Relaxed structures from a DFT study of O at the Σ13 (431)[-111] symmetric tilt grain boundary in fcc Cu

They can include metastable forms and reference structures, such as a clean host or a free molecule. Learned potentials proposed many of the starting structures, and made any amorphous part.

A periodic cell (204 Cu and 1 O atoms), relaxed in r2SCAN with the first 30 atoms held:
205
Lattice="8.2576 5.2632 0 -2.0644 10.5264 0 0 0 24.3957" pbc="T T T"
Cu -0.011 1.46 0
Cu 4.099 2.841 0
Cu 1.796 4.2 0
Cu 4.048 5.269 0
Cu 2.053 6.723 0
Cu -0.03 8.105 0
Cu 6.164 8.105 0
Cu 3.86 9.463 0
Cu -0.081 10.531 0
Cu 6.112 10.532 0
Cu 4.118 11.986 0
Cu 5.925 14.727 0
Cu 0.014 5.767 1.167
Cu 6.208 5.767 1.167
Cu 2.079 11.029 1.167
Cu 2.089 2.034 1.319
Cu 4.154 7.297 1.319
Cu 6.218 12.56 1.319
Cu -0.046 3.351 1.593
Cu 2.018 8.614 1.593
Cu 4.084 13.877 1.593
Cu -0.046 3.351 22.803
Cu 2.018 8.614 22.803
Cu 4.084 13.877 22.803
Cu 2.089 2.034 23.076
Cu 4.154 7.297 23.076
Cu 6.218 12.56 23.076
Cu 0.014 5.767 23.229
Cu 6.208 5.767 23.229
Cu 2.079 11.029 23.229
Cu 4.131 4.704 2.207
Cu 0.003 9.965 2.21
Cu 6.197 9.97 2.209
Cu 0.051 0.899 2.384
Cu 2.116 6.166 2.385
Cu 4.18 11.429 2.388
Cu 0.012 7.602 2.745
Cu 6.206 7.604 2.741
Cu 2.077 12.866 2.746
Cu 2.033 3.761 3.059
Cu 4.097 9.026 3.06
Cu 6.161 14.284 3.063
Cu 0.019 5.153 3.507
Cu 6.211 5.15 3.505
Cu 2.084 10.416 3.511
Cu 2.086 1.339 3.792
Cu 4.149 6.606 3.791
Cu 6.215 11.866 3.796
Cu 0.002 2.735 4.115
Cu 2.066 7.998 4.126
Cu 4.131 13.258 4.127
Cu 4.121 4.14 4.551
Cu -0.008 9.399 4.556
Cu 6.182 9.4 4.551
Cu 0.016 0.306 4.845
Cu 2.08 5.574 4.847
Cu 4.146 10.836 4.856
Cu 0.016 6.989 5.201
Cu 6.205 6.989 5.191
Cu 2.078 12.253 5.203
Cu 2.061 3.143 5.545
Cu 4.119 8.405 5.553
Cu 6.188 13.661 5.556
Cu 0.001 4.549 5.918
Cu 6.197 4.546 5.915
Cu 2.066 9.809 5.926
Cu 4.136 5.987 6.24
Cu 0.008 11.244 6.244
Cu 6.202 11.243 6.25
Cu 0.011 2.131 6.58
Cu 2.079 7.391 6.613
Cu 4.143 12.653 6.615
Cu 4.128 3.545 6.961
Cu -0.005 8.802 6.972
Cu 6.183 8.804 6.962
Cu 2.058 4.965 7.307
Cu 4.123 10.219 7.321
Cu 6.189 15.476 7.304
Cu 0.02 6.392 7.62
Cu 6.206 6.388 7.602
Cu 2.086 11.651 7.62
Cu 2.074 2.534 8.01
Cu 4.132 7.797 8.037
Cu 6.201 13.049 8.039
Cu -0.015 3.927 8.358
Cu 2.05 9.19 8.375
Cu 4.121 14.453 8.365
Cu 4.118 5.383 8.657
Cu -0.013 10.635 8.672
Cu 6.183 10.637 8.67
Cu 0.02 1.509 9.032
Cu 2.107 6.78 9.121
Cu 4.176 12.03 9.11
Cu 4.137 2.932 9.409
Cu -0.007 8.184 9.431
Cu 6.178 8.189 9.413
Cu 2.021 4.373 9.752
Cu 4.077 9.626 9.784
Cu 6.154 14.882 9.77
Cu 0.007 5.812 9.971
Cu 6.2 5.822 9.958
Cu 2.078 11.083 9.979
Cu 2.15 1.916 10.46
Cu 4.191 7.193 10.587
Cu 6.25 12.436 10.59
Cu -0.087 3.284 10.807
Cu 4.114 13.771 10.837
Cu 2.045 8.523 10.863
Cu 4.085 4.775 11.003
Cu -0.016 10.007 11.028
Cu 6.149 10.017 11.025
O 1.067 2.208 12.084
Cu 2.315 6.363 12.143
Cu 2.1 3.924 12.2
Cu 6.149 5.244 12.172
Cu 0.011 5.312 12.202
Cu 0.029 7.72 12.173
Cu 6.166 7.689 12.228
Cu 4.108 9.079 12.198
Cu 2.12 10.547 12.208
Cu 4.39 11.604 12.155
Cu 2.135 12.983 12.173
Cu 6.175 14.318 12.181
Cu -0.028 0.861 12.947
Cu 4.078 4.768 13.375
Cu 0.002 9.972 13.391
Cu 6.132 10.025 13.369
Cu 2.035 8.49 13.521
Cu 4.106 13.752 13.524
Cu -0.071 3.334 13.62
Cu 4.16 7.177 13.806
Cu 6.249 12.425 13.785
Cu 2.158 1.923 13.876
Cu 0.001 5.801 14.436
Cu 6.191 5.801 14.415
Cu 2.072 11.077 14.43
Cu 2.023 4.363 14.646
Cu 4.067 9.612 14.611
Cu 6.15 14.835 14.638
Cu 4.138 2.928 14.968
Cu -0.006 8.158 14.981
Cu 6.168 8.179 14.975
Cu 2.101 6.769 15.29
Cu 4.179 12.026 15.274
Cu 0.02 1.513 15.36
Cu 4.122 5.373 15.728
Cu -0.018 10.633 15.728
Cu 6.177 10.624 15.727
Cu 2.041 9.182 16.019
Cu 4.112 14.438 16.028
Cu -0.015 3.926 16.056
Cu 2.077 2.529 16.369
Cu 4.128 7.788 16.355
Cu 6.196 13.036 16.359
Cu 0.016 6.379 16.788
Cu 6.2 6.374 16.785
Cu 2.086 11.648 16.777
Cu 2.06 4.959 17.093
Cu 4.118 10.214 17.072
Cu 6.18 15.465 17.095
Cu 4.122 3.538 17.43
Cu -0.012 8.799 17.426
Cu 6.18 8.791 17.431
Cu 0.01 2.12 17.806
Cu 2.076 7.388 17.786
Cu 4.141 12.644 17.783
Cu 0.005 11.242 18.147
Cu 6.198 11.233 18.148
Cu 4.134 5.98 18.153
Cu -0.001 4.539 18.486
Cu 6.191 4.535 18.481
Cu 2.063 9.805 18.471
Cu 2.058 3.136 18.847
Cu 4.118 8.399 18.84
Cu 6.184 13.651 18.844
Cu 0.013 6.985 19.195
Cu 6.205 6.981 19.2
Cu 2.077 12.249 19.192
Cu 2.079 5.571 19.55
Cu 4.144 10.83 19.541
Cu 0.016 0.301 19.55
Cu 4.117 4.134 19.844
Cu -0.011 9.397 19.84
Cu 6.181 9.393 19.846
Cu 0.004 2.727 20.279
Cu 2.065 7.993 20.27
Cu 4.129 13.251 20.271
Cu 2.086 1.336 20.601
Cu 4.149 6.601 20.602
Cu 6.214 11.858 20.603
Cu 0.017 5.149 20.891
Cu 6.21 5.146 20.89
Cu 2.084 10.413 20.886
Cu 2.032 3.759 21.337
Cu 4.094 9.021 21.333
Cu 6.16 14.281 21.332
Cu 0.012 7.6 21.649
Cu 6.206 7.598 21.651
Cu 2.076 12.864 21.65
Cu 0.053 0.895 22.014
Cu 2.116 6.164 22.011
Cu 4.181 11.424 22.01
Cu 4.13 4.703 22.188
Cu 0.003 9.964 22.186
Cu 6.193 9.961 22.19

A periodic cell (204 Cu and 1 O atoms), relaxed in r2SCAN with the first 30 atoms held:
205
Lattice="8.2576 5.2632 0 -2.0644 10.5264 0 0 0 24.3957" pbc="T T T"
Cu -0.011 1.46 0
Cu 4.099 2.841 0
Cu 1.796 4.2 0
Cu 4.048 5.269 0
Cu 2.053 6.723 0
Cu -0.03 8.105 0
Cu 6.164 8.105 0
Cu 3.86 9.463 0
Cu -0.081 10.531 0
Cu 6.112 10.532 0
Cu 4.118 11.986 0
Cu 5.925 14.727 0
Cu 0.014 5.767 1.167
Cu 6.208 5.767 1.167
Cu 2.079 11.029 1.167
Cu 2.089 2.034 1.319
Cu 4.154 7.297 1.319
Cu 6.218 12.56 1.319
Cu -0.046 3.351 1.593
Cu 2.018 8.614 1.593
Cu 4.084 13.877 1.593
Cu -0.046 3.351 22.803
Cu 2.018 8.614 22.803
Cu 4.084 13.877 22.803
Cu 2.089 2.034 23.076
Cu 4.154 7.297 23.076
Cu 6.218 12.56 23.076
Cu 0.014 5.767 23.229
Cu 6.208 5.767 23.229
Cu 2.079 11.029 23.229
Cu 4.119 4.677 2.203
Cu -0.009 9.943 2.204
Cu 6.185 9.943 2.206
Cu 0.048 0.882 2.386
Cu 2.113 6.141 2.383
Cu 4.177 11.407 2.382
Cu 0.008 7.581 2.749
Cu 2.074 12.845 2.749
Cu 6.204 7.582 2.755
Cu 2.024 3.731 3.078
Cu 4.089 8.997 3.073
Cu 6.151 14.262 3.073
Cu 0.008 5.118 3.507
Cu 6.198 5.121 3.508
Cu 2.072 10.383 3.502
Cu 4.143 6.568 3.794
Cu 0.012 11.834 3.797
Cu 6.206 11.834 3.795
Cu -0.005 2.694 4.138
Cu 2.058 7.957 4.123
Cu 4.123 13.222 4.131
Cu 4.105 4.097 4.556
Cu -0.026 9.361 4.551
Cu 6.172 9.363 4.56
Cu -0.003 0.266 4.859
Cu 2.065 5.523 4.856
Cu 4.132 10.795 4.854
Cu 0.002 6.943 5.196
Cu 6.197 6.945 5.208
Cu 2.067 12.21 5.194
Cu 2.044 3.088 5.576
Cu 4.112 8.351 5.557
Cu 6.17 13.614 5.563
Cu -0.015 4.491 5.93
Cu 6.175 4.487 5.924
Cu 2.046 9.752 5.91
Cu -0.017 11.192 6.245
Cu 4.12 5.923 6.252
Cu 6.187 11.193 6.252
Cu 0.003 2.065 6.635
Cu 2.068 7.322 6.6
Cu 4.131 12.594 6.63
Cu 4.097 3.481 6.977
Cu -0.037 8.739 6.963
Cu 6.172 8.743 6.982
Cu 2.036 4.896 7.335
Cu 4.102 10.16 7.314
Cu 6.152 15.416 7.326
Cu 0.01 6.336 7.605
Cu 6.198 6.319 7.612
Cu 2.06 11.596 7.586
Cu 4.126 7.706 8.037
Cu 2.054 2.451 8.078
Cu 6.181 12.98 8.068
Cu 2.021 9.085 8.342
Cu -0.031 3.842 8.388
Cu 4.078 14.364 8.386
Cu 4.085 5.309 8.679
Cu -0.075 10.559 8.655
Cu 6.17 10.573 8.667
Cu 2.1 6.714 9.138
Cu 4.16 11.989 9.141
Cu 0.024 1.433 9.161
Cu 4.09 2.868 9.446
Cu -0.02 8.13 9.435
Cu 6.182 8.093 9.446
Cu 4.096 9.436 9.72
Cu 1.991 4.285 9.791
Cu 6.093 14.787 9.786
Cu 6.153 5.729 9.935
Cu -0.019 5.756 9.927
Cu 1.917 10.973 9.864
Cu 2.12 1.873 10.729
Cu 4.164 7.108 10.701
Cu 6.288 12.405 10.707
Cu -0.024 3.183 10.907
Cu 1.981 8.417 10.921
O 3.624 10.973 10.945
Cu 4.085 13.751 10.936
Cu 4.068 4.699 11.034
Cu 6.218 9.938 11.006
Cu -0.122 9.97 11.021
Cu 1.955 10.629 12.149
Cu 2.033 3.87 12.212
Cu 0.038 5.314 12.156
Cu 6.204 5.332 12.168
Cu 4.117 9.101 12.201
Cu 6.148 14.378 12.224
Cu 0.004 7.739 12.315
Cu 6.213 7.741 12.278
Cu 0.205 1.094 12.384
Cu 2.276 6.374 12.419
Cu 2.051 13.078 12.398
Cu 4.267 11.66 12.721
Cu 4.099 4.875 13.382
Cu -0.04 10.092 13.374
Cu 6.191 10.105 13.361
Cu -0.024 3.323 13.549
Cu 2.044 8.618 13.544
Cu 4.107 13.927 13.602
Cu 2.104 1.977 13.832
Cu 4.188 7.277 13.825
Cu 6.26 12.533 13.865
Cu 0.034 5.896 14.385
Cu 6.221 5.906 14.399
Cu 2.09 11.155 14.393
Cu 2.027 4.429 14.611
Cu 4.104 9.702 14.607
Cu 6.168 14.969 14.631
Cu 4.12 3.005 14.985
Cu 0.008 8.26 14.986
Cu 6.196 8.269 14.974
Cu 0.048 1.579 15.288
Cu 2.118 6.841 15.27
Cu 4.177 12.115 15.289
Cu 4.135 5.449 15.727
Cu 0.008 10.706 15.729
Cu 6.201 10.71 15.72
Cu -0.005 3.999 16.016
Cu 6.19 4.008 16.043
Cu 2.066 9.259 16.021
Cu 2.072 2.594 16.359
Cu 4.141 7.861 16.356
Cu 6.205 13.127 16.376
Cu 0.027 6.445 16.761
Cu 6.221 6.454 16.769
Cu 2.091 11.711 16.767
Cu 2.068 5.015 17.073
Cu 4.135 10.282 17.076
Cu 6.2 15.547 17.087
Cu 4.127 3.596 17.426
Cu 0.004 8.859 17.428
Cu 6.195 8.863 17.422
Cu 0.02 2.183 17.782
Cu 2.085 7.44 17.774
Cu 4.147 12.705 17.785
Cu 4.145 6.032 18.144
Cu 0.018 11.297 18.147
Cu 6.208 11.297 18.143
Cu 0.011 4.594 18.468
Cu 6.202 4.596 18.477
Cu 2.078 9.855 18.469
Cu 2.064 3.184 18.843
Cu 4.129 8.446 18.839
Cu 6.193 13.712 18.849
Cu 0.021 7.028 19.186
Cu 6.215 7.03 19.191
Cu 2.086 12.292 19.191
Cu 0.026 0.349 19.544
Cu 2.088 5.61 19.539
Cu 4.154 10.871 19.542
Cu 4.126 4.173 19.838
Cu -0.001 9.437 19.838
Cu 6.192 9.437 19.836
Cu 0.007 2.767 20.269
Cu 2.071 8.027 20.265
Cu 4.136 13.292 20.27
Cu 2.091 1.371 20.597
Cu 4.155 6.632 20.594
Cu 6.219 11.896 20.596
Cu 0.027 5.181 20.881
Cu 6.221 5.181 20.884
Cu 2.091 10.443 20.883
Cu 2.036 3.784 21.341
Cu 4.101 9.044 21.339
Cu 6.165 14.31 21.345
Cu 0.014 7.621 21.651
Cu 6.207 7.621 21.651
Cu 2.079 12.885 21.653
Cu 0.053 0.921 22.006
Cu 2.118 6.184 22.005
Cu 4.182 11.446 22.005
Cu 4.141 4.727 22.18
Cu 0.011 9.99 22.181
Cu 6.204 9.988 22.18

A periodic cell (203 Cu and 1 O atoms), relaxed in r2SCAN with the first 30 atoms held:
204
Lattice="8.2576 5.2632 0 -2.0644 10.5264 0 0 0 24.3957" pbc="T T T"
Cu -0.011 1.46 0
Cu 4.099 2.841 0
Cu 1.796 4.2 0
Cu 4.048 5.269 0
Cu 2.053 6.723 0
Cu -0.03 8.105 0
Cu 6.164 8.105 0
Cu 3.86 9.463 0
Cu -0.081 10.531 0
Cu 6.112 10.532 0
Cu 4.118 11.986 0
Cu 5.925 14.727 0
Cu 0.014 5.767 1.167
Cu 6.208 5.767 1.167
Cu 2.079 11.029 1.167
Cu 2.089 2.034 1.319
Cu 4.154 7.297 1.319
Cu 6.218 12.56 1.319
Cu -0.046 3.351 1.593
Cu 2.018 8.614 1.593
Cu 4.084 13.877 1.593
Cu -0.046 3.351 22.803
Cu 2.018 8.614 22.803
Cu 4.084 13.877 22.803
Cu 2.089 2.034 23.076
Cu 4.154 7.297 23.076
Cu 6.218 12.56 23.076
Cu 0.014 5.767 23.229
Cu 6.208 5.767 23.229
Cu 2.079 11.029 23.229
Cu 4.115 4.663 2.204
Cu -0.016 9.923 2.202
Cu 6.18 9.928 2.205
Cu 0.046 0.868 2.384
Cu 2.112 6.122 2.385
Cu 4.177 11.392 2.383
Cu 0.012 7.566 2.759
Cu 6.202 7.568 2.758
Cu 2.074 12.832 2.751
Cu 2.024 3.712 3.099
Cu 4.085 8.976 3.087
Cu 6.154 14.246 3.084
Cu 0.005 5.098 3.508
Cu 6.199 5.104 3.507
Cu 2.067 10.355 3.501
Cu 4.138 6.544 3.804
Cu 0.006 11.807 3.793
Cu 6.203 11.813 3.799
Cu -0.007 2.673 4.136
Cu 2.059 7.923 4.137
Cu 4.125 13.205 4.128
Cu 4.1 4.076 4.564
Cu -0.02 9.331 4.563
Cu 6.163 9.334 4.558
Cu 0.003 0.24 4.866
Cu 2.063 5.491 4.879
Cu 4.121 10.764 4.857
Cu 0 6.911 5.204
Cu 6.195 6.92 5.207
Cu 2.06 12.183 5.175
Cu 2.039 3.036 5.599
Cu 4.105 8.316 5.581
Cu 6.182 13.591 5.571
Cu -0.028 4.451 5.928
Cu 6.168 4.469 5.923
Cu 2.039 9.702 5.924
Cu 4.118 5.898 6.272
Cu -0.003 11.128 6.264
Cu 6.175 11.153 6.251
Cu 0.007 2.017 6.629
Cu 2.059 7.271 6.635
Cu 4.145 12.574 6.599
Cu 4.083 3.449 6.989
Cu -0.043 8.718 7.004
Cu 6.157 8.709 6.987
Cu 4.087 10.121 7.328
Cu 6.169 15.374 7.333
Cu 2.007 4.821 7.36
Cu 2.119 11.579 7.52
Cu -0.013 6.287 7.602
Cu 6.203 6.304 7.619
Cu 2.086 2.331 8.088
Cu 4.118 7.688 8.095
Cu 6.16 12.929 8.057
Cu 1.997 9.031 8.346
Cu -0.049 3.763 8.38
Cu 4.059 14.337 8.355
Cu 4.046 5.279 8.68
Cu 6.103 10.537 8.674
Cu -0.034 1.368 9.169
Cu 2.071 6.66 9.185
Cu 4.085 11.948 9.182
Cu -0.053 8.019 9.441
Cu 4.106 2.86 9.495
Cu 6.152 8.094 9.491
O -0.221 11.431 9.575
Cu 1.802 10.962 9.739
Cu 1.963 4.203 9.808
Cu 3.956 9.56 9.786
Cu 6.013 14.68 9.751
Cu -0.073 5.636 9.893
Cu 6.1 5.698 9.914
Cu 4.141 7.149 10.729
Cu 6.223 12.377 10.748
Cu 1.972 8.487 10.885
Cu -0.151 9.921 10.884
Cu -0.082 3.212 10.978
Cu 4.014 4.736 11.038
Cu 6.062 9.976 11.018
Cu 4.042 13.719 10.953
Cu 2.108 1.879 11.255
Cu 2.073 10.688 12.013
Cu -0.072 5.435 12.139
Cu 6.141 5.364 12.148
Cu 4.052 9.171 12.202
Cu 6.125 14.453 12.186
Cu 1.987 4.045 12.26
Cu -0.016 7.85 12.276
Cu 6.156 7.79 12.325
Cu 2.094 13.116 12.417
Cu 2.213 6.478 12.482
Cu 4.292 11.677 12.507
Cu 0.036 1.143 12.702
Cu -0.035 10.218 13.262
Cu 4.074 4.941 13.391
Cu 6.13 10.16 13.363
Cu 2.012 8.732 13.527
Cu -0.055 3.454 13.573
Cu 4.115 13.948 13.586
Cu 2.085 2.097 13.833
Cu 6.242 12.575 13.817
Cu 4.151 7.336 13.854
Cu 2.086 11.228 14.301
Cu 0.019 5.961 14.375
Cu 6.205 5.957 14.385
Cu 4.078 9.757 14.612
Cu 6.169 15.029 14.594
Cu 2.021 4.514 14.659
Cu -0.013 8.346 14.928
Cu 4.12 3.067 14.986
Cu 6.173 8.321 14.981
Cu 0.029 1.65 15.299
Cu 2.094 6.927 15.264
Cu 4.164 12.155 15.268
Cu 4.124 5.508 15.738
Cu 0.005 10.77 15.668
Cu 6.188 10.759 15.715
Cu -0.018 4.061 16.028
Cu 6.187 4.055 16.024
Cu 2.047 9.332 15.998
Cu 6.196 13.176 16.335
Cu 2.064 2.649 16.36
Cu 4.124 7.916 16.366
Cu 0.016 6.506 16.747
Cu 2.08 11.755 16.725
Cu 6.209 6.496 16.767
Cu 2.059 5.077 17.089
Cu 4.126 10.328 17.072
Cu 6.197 15.593 17.063
Cu 4.12 3.64 17.424
Cu -0.006 8.911 17.396
Cu 6.183 8.904 17.425
Cu 0.009 2.225 17.784
Cu 2.074 7.494 17.771
Cu 4.138 12.746 17.766
Cu 0.011 11.334 18.12
Cu 6.202 11.339 18.134
Cu 4.138 6.075 18.152
Cu 0.001 4.638 18.466
Cu 6.198 4.632 18.464
Cu 2.068 9.898 18.454
Cu 2.056 3.221 18.839
Cu 4.121 8.485 18.845
Cu 6.187 13.746 18.826
Cu 0.016 7.067 19.176
Cu 6.208 7.063 19.191
Cu 2.078 12.322 19.171
Cu 0.02 0.378 19.53
Cu 2.082 5.645 19.542
Cu 4.148 10.906 19.533
Cu 4.121 4.201 19.836
Cu -0.006 9.467 19.823
Cu 6.186 9.469 19.835
Cu 0.001 2.794 20.268
Cu 2.065 8.058 20.262
Cu 4.131 13.318 20.259
Cu 2.087 1.395 20.582
Cu 4.151 6.658 20.597
Cu 6.216 11.923 20.587
Cu 0.025 5.207 20.877
Cu 6.219 5.202 20.879
Cu 2.09 10.467 20.874
Cu 2.033 3.801 21.344
Cu 4.097 9.066 21.346
Cu 6.163 14.327 21.337
Cu 2.074 12.898 21.647
Cu 0.01 7.638 21.651
Cu 6.203 7.638 21.655
Cu 0.052 0.935 21.997
Cu 2.115 6.201 22
Cu 4.18 11.464 21.998
Cu 4.142 4.74 22.177
Cu 0.015 10.009 22.17
Cu 6.208 10.009 22.176

A slab (204 Cu and 1 O atoms), relaxed in r2SCAN with the first 30 atoms held:
205
Lattice="8.2576 5.2632 0 -2.0644 10.5264 0 0 0 36.46" pbc="T T F"
Cu -0.029 3.389 15.951
Cu 2.035 8.652 15.951
Cu 4.101 13.914 15.951
Cu 2.105 2.071 16.213
Cu 4.17 7.334 16.213
Cu 6.234 12.597 16.213
Cu 0.033 5.803 16.358
Cu 6.226 5.803 16.358
Cu 2.098 11.066 16.358
Cu -0.005 1.479 17.526
Cu 4.051 5.285 17.508
Cu 2.059 6.742 17.526
Cu -0.078 10.548 17.508
Cu 6.115 10.548 17.508
Cu 4.125 12.004 17.526
Cu 4.105 2.859 17.551
Cu 1.799 4.215 17.596
Cu -0.025 8.122 17.551
Cu 6.169 8.122 17.551
Cu 3.864 9.479 17.596
Cu 5.928 14.742 17.596
Cu 0.005 5.762 18.693
Cu 6.199 5.762 18.693
Cu 2.071 11.025 18.693
Cu 2.086 2.026 18.859
Cu 4.151 7.29 18.859
Cu 6.215 12.553 18.859
Cu -0.052 3.346 19.14
Cu 2.012 8.609 19.14
Cu 4.077 13.871 19.14
Cu 4.176 4.806 6.501
Cu 0.046 10.069 6.501
Cu 6.24 10.069 6.501
Cu 0.02 3.396 6.798
Cu 2.085 8.659 6.798
Cu 4.149 13.922 6.798
Cu 2.075 1.97 7.096
Cu 4.139 7.233 7.097
Cu 6.204 12.496 7.098
Cu 0.021 5.816 7.394
Cu 6.215 5.816 7.394
Cu 2.086 11.08 7.394
Cu 2.076 4.388 7.725
Cu 4.14 9.652 7.726
Cu 6.205 14.914 7.725
Cu 4.131 2.943 8.062
Cu 0.002 8.206 8.061
Cu 6.196 8.206 8.062
Cu 0.005 1.533 8.405
Cu 2.069 6.796 8.405
Cu 4.133 12.059 8.406
Cu 4.13 5.411 8.817
Cu 0.001 10.675 8.817
Cu 6.194 10.674 8.818
Cu 0.018 3.984 9.159
Cu 6.211 3.983 9.158
Cu 2.082 9.247 9.159
Cu 2.078 2.578 9.515
Cu 4.142 7.841 9.515
Cu 6.207 13.105 9.515
Cu 0.028 6.421 9.845
Cu 6.222 6.421 9.844
Cu 2.092 11.684 9.845
Cu 2.086 5.005 10.209
Cu 4.15 10.268 10.209
Cu 6.215 15.531 10.209
Cu 4.145 3.578 10.531
Cu 0.016 8.841 10.531
Cu 6.209 8.841 10.532
Cu 0.024 2.166 10.909
Cu 2.088 7.429 10.909
Cu 4.152 12.692 10.909
Cu 4.159 6.02 11.251
Cu 0.03 11.283 11.252
Cu 6.223 11.283 11.252
Cu 0.026 4.591 11.59
Cu 6.219 4.59 11.589
Cu 2.09 9.854 11.589
Cu 2.078 3.181 11.972
Cu 4.142 8.444 11.972
Cu 6.206 13.708 11.972
Cu 0.034 7.025 12.298
Cu 6.227 7.025 12.298
Cu 2.099 12.288 12.298
Cu 0.042 0.35 12.67
Cu 2.107 5.614 12.669
Cu 4.171 10.877 12.67
Cu 4.143 4.175 12.953
Cu 0.015 9.438 12.953
Cu 6.208 9.438 12.953
Cu 0.021 2.776 13.398
Cu 2.085 8.038 13.399
Cu 4.15 13.302 13.398
Cu 2.109 1.381 13.715
Cu 4.174 6.644 13.717
Cu 6.238 11.907 13.716
Cu 0.048 5.193 14.01
Cu 6.241 5.193 14.009
Cu 2.112 10.456 14.01
Cu 2.054 3.798 14.466
Cu 4.118 9.061 14.466
Cu 6.182 14.324 14.466
Cu 0.031 7.639 14.772
Cu 6.225 7.639 14.771
Cu 2.096 12.902 14.771
Cu 0.076 0.944 15.133
Cu 2.14 6.207 15.132
Cu 4.204 11.47 15.133
Cu 4.162 4.745 15.293
Cu 0.033 10.009 15.293
Cu 6.226 10.009 15.293
Cu 4.115 4.694 19.725
Cu -0.013 9.957 19.724
Cu 6.179 9.956 19.724
Cu 0.042 0.89 19.913
Cu 2.105 6.154 19.914
Cu 4.169 11.42 19.918
Cu 0.003 7.59 20.295
Cu 6.196 7.59 20.291
Cu 2.068 12.854 20.294
Cu 2.023 3.751 20.601
Cu 4.087 9.015 20.602
Cu 6.151 14.277 20.601
Cu 0.006 5.143 21.041
Cu 6.199 5.143 21.042
Cu 2.071 10.408 21.044
Cu 2.074 1.325 21.338
Cu 4.137 6.589 21.337
Cu 6.202 11.849 21.337
Cu -0.009 2.72 21.664
Cu 2.057 7.985 21.667
Cu 4.119 13.246 21.672
Cu 4.112 4.128 22.088
Cu -0.016 9.39 22.088
Cu 6.177 9.389 22.088
Cu 0.006 0.297 22.383
Cu 2.07 5.562 22.382
Cu 4.135 10.824 22.391
Cu -0.001 6.973 22.756
Cu 6.192 6.973 22.754
Cu 2.065 12.237 22.761
Cu 2.047 3.129 23.089
Cu 4.114 8.395 23.091
Cu 6.177 13.652 23.084
Cu -0.007 4.537 23.461
Cu 6.184 4.539 23.46
Cu 2.06 9.804 23.464
Cu 4.124 5.968 23.8
Cu -0.001 11.23 23.799
Cu 6.188 11.226 23.799
Cu -0.005 2.116 24.139
Cu 2.058 7.381 24.141
Cu 4.122 12.638 24.158
Cu 4.111 3.529 24.512
Cu -0.011 8.794 24.51
Cu 6.181 8.792 24.512
Cu 2.054 4.952 24.845
Cu 6.184 15.475 24.841
Cu 4.122 10.216 24.865
Cu -0.008 6.364 25.204
Cu 6.187 6.368 25.205
Cu 2.063 11.629 25.216
Cu 6.177 13.039 25.547
Cu 2.051 2.515 25.557
Cu 4.114 7.787 25.558
Cu -0.014 3.933 25.911
Cu 2.054 9.201 25.911
Cu 4.109 14.455 25.896
Cu -0.014 10.621 26.247
Cu 4.116 5.362 26.251
Cu 6.178 10.618 26.252
Cu -0.006 1.511 26.604
Cu 2.061 6.776 26.602
Cu 4.119 12.026 26.659
Cu 4.11 2.926 26.945
Cu -0.021 8.187 26.94
Cu 6.17 8.187 26.947
Cu 2.051 4.336 27.283
Cu 4.11 9.606 27.329
Cu 6.173 14.86 27.272
Cu 6.162 5.747 27.628
Cu -0.028 5.763 27.638
Cu 2.032 11.022 27.66
Cu 6.166 12.411 28.045
Cu 2.033 1.876 28.063
Cu 4.108 7.163 28.062
Cu -0.022 3.29 28.391
Cu 2.033 8.57 28.37
Cu 4.096 13.832 28.373
Cu 4.104 4.752 28.721
Cu -0.049 10.001 28.714
Cu 6.196 9.985 28.698
Cu 2.054 6.18 29.045
Cu -0.022 0.893 29.051
Cu 4.163 11.499 29.196
Cu 6.184 7.557 29.343
Cu 2.014 12.884 29.341
Cu -0.02 7.593 29.352
Cu 6.166 14.266 29.647
Cu 2.046 3.767 29.652
Cu 4.162 8.945 29.731
Cu 6.198 5.144 29.956
Cu 0.021 5.165 29.95
Cu 1.929 10.418 30.002
O 3.642 10.448 30.695
